Relaxed point defects in Hg3ZnS4 (P-43m)

Each is one defect in a periodic cell, named by the atoms that it adds and removes. Nearby atoms may have rearranged, and its site needn't be the most stable one. Unless it was free, the lattice is the bulk crystal's, which may come from another functional.

One interstitial S atom (Hg18S25Zn6, charge -2), loosely relaxed in r2SCAN+rVV10:
49
Lattice="-5.7574 -5.7574 5.7574 -5.7574 5.7574 5.7574 -5.7574 0 -11.5148" pbc="T T T"
Hg -8.508 -0.054 -8.545
S -7.09 1.581 -7.263
S -10.174 -1.311 -7.061
Zn -5.634 0.354 -5.935
Zn -11.543 0.047 -5.724
Hg -8.635 2.871 -5.689
Hg -8.807 -2.939 -5.63
S -10.607 -4.698 -4.689
S -6.941 -0.943 -4.697
S -12.831 -1.31 -4.35
S -10.194 1.377 -4.366
S -8.472 -3.135 -3.083
Hg -3.089 -0.027 -3.093
Hg -11.237 -2.836 -3
Hg -5.94 -2.769 -2.95
Hg -8.563 -0.13 -2.95
Hg -11.514 2.98 -2.888
Hg -14.252 -0.042 -2.636
S -4.493 -1.34 -1.395
S -10.118 4.525 -1.409
S -7.113 1.374 -1.346
S -10.18 -1.161 -1.214
S -12.849 1.497 -1.243
Hg -8.356 -2.882 -0.192
Hg -8.679 2.912 -0.063
Zn -5.742 0.062 0.004
Zn -11.522 0.123 0.089
S -10.088 -4.141 1.254
S -4.294 1.283 1.346
S -12.87 -1.304 1.378
S -7.08 -1.261 1.383
S -10.181 1.462 1.432
S -7.136 4.224 1.513
Hg -11.52 -2.828 2.934
Hg -5.769 -2.836 2.908
Hg -8.768 -0.052 2.876
Hg -14.355 0.127 2.852
Hg -5.716 2.63 2.908
S -7.264 -4.484 4.199
S -7.204 1.291 4.441
S -4.46 4.289 4.359
S -10.091 -1.438 4.545
S -12.502 1.121 4.756
Zn -6.082 5.528 5.519
Hg -8.915 2.738 5.697
Hg -8.442 -2.94 5.807
Zn -11.382 -0.219 6.111
S -7.313 4.236 7.032
S -10.085 1.251 7.362

One interstitial S atom (Hg18S25Zn6), loosely relaxed in r2SCAN+rVV10:
49
Lattice="-5.7574 -5.7574 5.7574 -5.7574 5.7574 5.7574 -5.7574 0 -11.5148" pbc="T T T"
S -7.1 1.456 -7.295
Zn -5.773 0.14 -5.964
Hg -8.727 -2.873 -5.81
Hg -8.673 2.779 -5.823
S -7.201 -1.15 -4.679
S -10.231 -4.466 -4.568
S -10.168 1.334 -4.396
S -4.496 1.308 -4.404
Hg -5.644 -2.634 -3.361
Hg -11.332 -2.852 -2.997
Hg -11.588 2.908 -3.01
Hg -8.634 -0.089 -2.883
Hg -2.905 -0.032 -2.895
Hg -5.824 2.899 -2.881
Hg -14.272 -0.106 -2.749
S -7.723 -3.795 -2.296
S -4.503 -1.376 -1.439
S -7.13 1.327 -1.401
S -10.205 4.381 -1.395
S -10.19 -1.324 -1.334
S -12.845 1.429 -1.35
S -6.737 -3.962 -0.487
Zn -5.795 -0.008 -0.05
Zn -0.091 -0.011 -0.133
Hg -8.628 2.863 -0.074
Zn -11.549 0.045 -0.042
Hg -8.869 -2.613 0.449
S -12.859 -1.408 1.236
S -1.427 -1.341 1.248
S -10.114 1.303 1.302
S -4.41 1.327 1.282
S -7.152 4.315 1.387
S -7.134 -1.131 1.496
Hg -14.479 -0.235 2.74
Hg -5.761 -2.842 2.791
Hg -2.882 -0.014 2.845
Hg -5.75 2.782 2.854
Hg -8.698 0.155 3.088
S -7.156 -4.376 4.305
S -10.216 -1.362 4.424
S -4.457 -1.292 4.361
S -4.44 4.361 4.381
S -7.119 1.448 4.515
Hg -8.614 -2.888 5.758
Zn -5.774 0.024 5.761
Hg -8.858 2.866 5.782
Zn -11.467 -0.128 5.91
S -7.095 -1.352 7.083
S -10.084 1.253 7.279

One interstitial S atom (Hg18S25Zn6, charge +2), loosely relaxed in r2SCAN+rVV10:
49
Lattice="-5.7574 -5.7574 5.7574 -5.7574 5.7574 5.7574 -5.7574 0 -11.5148" pbc="T T T"
S -6.909 1.187 -7.291
S -10.184 -1.286 -7.032
S -10.419 4.085 -6.437
Hg -8.642 -2.897 -5.759
Zn -5.645 -0.092 -5.783
Hg -8.588 1.584 -5.688
S -10.242 -4.267 -4.373
S -7.095 -1.32 -4.421
S -4.401 1.357 -4.442
S -10.34 1.233 -4.145
Hg -14.028 0.678 -3.119
Hg -11.305 3.391 -2.97
Hg -11.562 -2.618 -2.874
Hg -2.845 0.028 -2.884
Hg -5.726 -2.759 -2.837
Hg -8.592 -0.179 -2.733
Hg -5.527 2.633 -2.679
S -12.623 1.719 -1.402
S -4.411 -1.236 -1.324
S -7.152 1.35 -1.305
S -9.877 4.522 -1.327
S -10.199 -1.349 -1.215
S -14.2 -1.196 -0.896
Hg -8.563 -2.911 0.01
Zn -11.513 0.168 -0.044
Zn -5.783 0.046 0.056
Hg -8.612 2.864 0.111
S -13.164 -1.294 0.945
S -1.483 -1.34 1.298
S -7.111 -1.336 1.356
S -10.212 1.397 1.403
S -4.441 1.43 1.372
S -7.06 4.41 1.432
Hg -14.286 0.21 2.733
Hg -3.011 -0.074 2.792
Hg -8.604 0.052 2.821
Hg -5.716 2.908 2.949
Hg -5.784 -2.775 2.962
S -10.222 -1.271 4.323
S -7.156 -4.325 4.417
S -12.809 1.375 4.394
S -7.133 1.37 4.421
Hg -8.735 -2.817 5.71
Hg -8.768 2.836 5.661
Zn -11.545 -0.028 5.776
Zn -5.863 -0.011 5.798
Zn -5.897 -5.588 5.865
S -7.268 -1.287 7.116
S -10.263 1.382 7.153

One interstitial S atom (Hg18S25Zn6, charge +4), loosely relaxed in r2SCAN+rVV10:
49
Lattice="-5.7574 -5.7574 5.7574 -5.7574 5.7574 5.7574 -5.7574 0 -11.5148" pbc="T T T"
S -9.919 -1.274 -7.28
S -7.228 1.226 -7.085
Zn -11.319 -0.074 -5.942
Zn -11.314 5.467 -5.942
Hg -8.554 -2.804 -5.845
Zn -5.775 -0.034 -5.751
Hg -8.787 2.758 -5.638
S -10.38 -4.25 -4.55
S -7.004 -1.459 -4.407
S -10.23 1.219 -4.361
S -4.499 1.405 -4.428
Hg -3.144 -0.281 -3.203
Hg -8.415 0.061 -3.072
Hg -11.456 2.877 -2.873
Hg -14.478 0.276 -2.717
Hg -11.489 -2.782 -1.822
S -7.073 1.383 -1.379
S -10.171 4.427 -1.363
S -7.145 -4.316 -1.316
S -4.312 -1.306 -1.298
S -9.957 -1.101 -1.279
S -12.785 1.349 -1.344
Zn -5.78 -0.013 -0.051
Hg -8.668 2.818 -0.05
Hg -8.661 -2.872 0.096
Zn -11.448 0.079 0.083
S -12.968 -1.297 1.215
S -7.018 -1.424 1.304
S -7.071 4.405 1.313
S -4.474 1.245 1.443
S -10.138 1.404 1.429
Hg -2.608 -0.053 2.542
Hg -8.409 0.08 2.678
Hg -11.629 -2.786 2.803
Hg -5.553 -2.774 2.825
Hg -5.937 2.848 2.937
Hg -11.436 2.882 3.006
Hg -14.128 -0.247 3.118
S -10.221 -1.101 4.179
S -7.084 1.251 4.452
S -6.94 -4.222 4.633
Hg -9.669 -2.803 5.693
Zn -11.565 0.065 5.718
Hg -8.634 2.79 5.707
S -6.575 -3.576 6.575
S -6.88 -1.603 6.877
S -6.947 4.264 6.934
S -10.142 1.299 7.083
S -10.001 -1.506 9.977

One interstitial S atom (Hg18S25Zn6, charge -1, atomic moments summing to 0.7 μB), relaxed in r2SCAN+rVV10:
49
Lattice="-5.7574 -5.7574 5.7574 -5.7574 5.7574 5.7574 -5.7574 0 -11.5148" pbc="T T T"
Hg -8.53 -0.021 -8.59
S -7.085 1.482 -7.168
S -10.171 -1.294 -7.089
Zn -5.629 0.27 -5.829
Hg -8.835 -2.927 -5.731
Zn -11.527 0.063 -5.74
Hg -8.644 2.843 -5.689
S -10.704 -4.561 -4.634
S -6.926 -1.087 -4.598
S -12.848 -1.29 -4.392
S -10.186 1.367 -4.346
S -8.552 -3.39 -3.238
Hg -3.054 -0.061 -3.055
Hg -8.537 -0.095 -2.958
Hg -11.385 -2.781 -2.897
Hg -11.546 2.949 -2.88
Hg -5.998 -2.833 -2.843
Hg -14.248 -0.04 -2.679
S -4.473 -1.352 -1.39
S -10.148 4.467 -1.358
S -10.141 -1.195 -1.264
S -7.098 1.366 -1.341
S -12.844 1.46 -1.242
Hg -8.441 -2.821 -0.145
Zn -5.72 0.051 0.009
Hg -8.661 2.864 -0.021
Zn -11.485 0.104 0.081
S -10.085 -4.18 1.3
S -12.833 -1.342 1.346
S -7.074 -1.251 1.383
S -4.314 1.321 1.352
S -10.19 1.455 1.446
S -7.099 4.323 1.413
Hg -5.783 -2.832 2.887
Hg -14.395 -0.096 2.854
Hg -8.72 -0.012 2.883
Hg -5.748 2.745 2.863
Hg -11.498 -2.835 2.952
S -7.243 -4.464 4.21
S -7.154 1.338 4.42
S -4.418 4.315 4.371
S -10.094 -1.381 4.518
S -12.595 1.215 4.731
Zn -6.026 5.558 5.484
Hg -8.821 2.789 5.705
Hg -8.483 -2.93 5.787
Zn -11.322 -0.09 6.04
S -7.237 4.3 7.033
S -10.049 1.317 7.342

One interstitial S atom (Hg18S25Zn6, charge +1, atomic moments summing to 0.7 μB), relaxed in r2SCAN+rVV10:
49
Lattice="-5.7574 -5.7574 5.7574 -5.7574 5.7574 5.7574 -5.7574 0 -11.5148" pbc="T T T"
S -7.108 1.438 -7.27
Zn -5.771 0.132 -5.945
Hg -8.73 -2.874 -5.841
Hg -8.688 2.791 -5.837
S -7.199 -1.166 -4.651
S -10.211 -4.446 -4.533
S -10.175 1.338 -4.413
S -4.433 1.311 -4.426
Hg -5.539 -2.498 -3.378
Hg -11.431 -2.853 -3.012
Hg -11.583 2.903 -3.012
Hg -8.649 -0.046 -2.895
Hg -5.815 2.871 -2.901
Hg -14.291 -0.096 -2.757
Hg -2.867 -0.006 -2.849
S -7.658 -3.868 -2.257
S -4.474 -1.356 -1.4
S -10.224 -1.303 -1.38
S -7.131 1.327 -1.402
S -12.855 1.434 -1.364
S -10.207 4.377 -1.379
S -6.691 -3.996 -0.525
Zn -0.074 0 -0.105
Hg -8.641 2.84 -0.074
Zn -5.805 0.002 -0.041
Zn -11.562 0.06 -0.049
Hg -8.946 -2.522 0.426
S -12.848 -1.415 1.227
S -1.413 -1.329 1.264
S -10.158 1.317 1.34
S -4.422 1.322 1.29
S -7.182 4.297 1.41
S -7.152 -1.176 1.469
Hg -14.538 -0.311 2.673
Hg -5.752 -2.848 2.81
Hg -2.885 -0.012 2.845
Hg -5.73 2.786 2.865
Hg -8.704 0.135 3.084
S -7.132 -4.357 4.336
S -10.23 -1.376 4.415
S -4.455 -1.294 4.359
S -4.446 4.383 4.382
S -7.115 1.425 4.488
Hg -8.633 -2.895 5.763
Zn -5.776 0.016 5.755
Hg -8.78 2.866 5.784
Zn -11.447 -0.214 5.97
S -7.124 -1.337 7.069
S -10.102 1.268 7.234

One interstitial S atom (Hg18S25Zn6, charge +3, atomic moments summing to 0.7 μB), relaxed in r2SCAN+rVV10:
49
Lattice="-5.7574 -5.7574 5.7574 -5.7574 5.7574 5.7574 -5.7574 0 -11.5148" pbc="T T T"
S -6.909 1.232 -7.276
S -10.162 -1.295 -7.052
S -10.353 4.108 -6.495
Hg -8.615 -2.881 -5.787
Zn -5.666 -0.071 -5.757
Hg -8.586 1.567 -5.66
S -10.265 -4.223 -4.393
S -7.113 -1.316 -4.421
S -4.396 1.372 -4.443
S -10.336 1.222 -4.131
Hg -11.332 3.342 -2.957
Hg -5.738 -2.777 -2.877
Hg -2.86 0.035 -2.879
Hg -11.556 -2.555 -2.836
Hg -8.576 -0.179 -2.708
Hg -5.478 2.616 -2.634
S -4.433 -1.245 -1.366
S -12.674 1.64 -1.437
S -7.136 1.349 -1.299
S -9.943 4.469 -1.288
S -10.157 -1.371 -1.179
S -14.197 -1.12 -0.826
Zn -11.464 0.168 -0.067
Zn -5.768 0.027 0.047
Hg -8.501 -2.934 0.053
Hg -8.58 2.852 0.123
Zn -0.184 0.185 0.185
S -13.234 -1.182 0.975
S -1.47 -1.364 1.295
S -4.384 1.39 1.336
S -7.087 -1.33 1.372
S -10.198 1.393 1.396
S -7.068 4.443 1.415
Hg -2.965 -0.065 2.814
Hg -8.596 0.045 2.819
Hg -5.88 2.748 2.784
Hg -14.515 0.336 2.912
Hg -5.784 -2.786 2.974
S -10.185 -1.27 4.336
S -7.126 -4.359 4.41
S -12.791 1.358 4.374
S -7.108 1.361 4.455
Hg -8.772 2.873 5.605
Hg -8.701 -2.828 5.694
Zn -11.525 -0.031 5.759
Zn -5.813 -0.039 5.803
S -7.244 -1.307 7.101
S -10.279 1.429 7.099
Hg -8.297 0.683 8.277
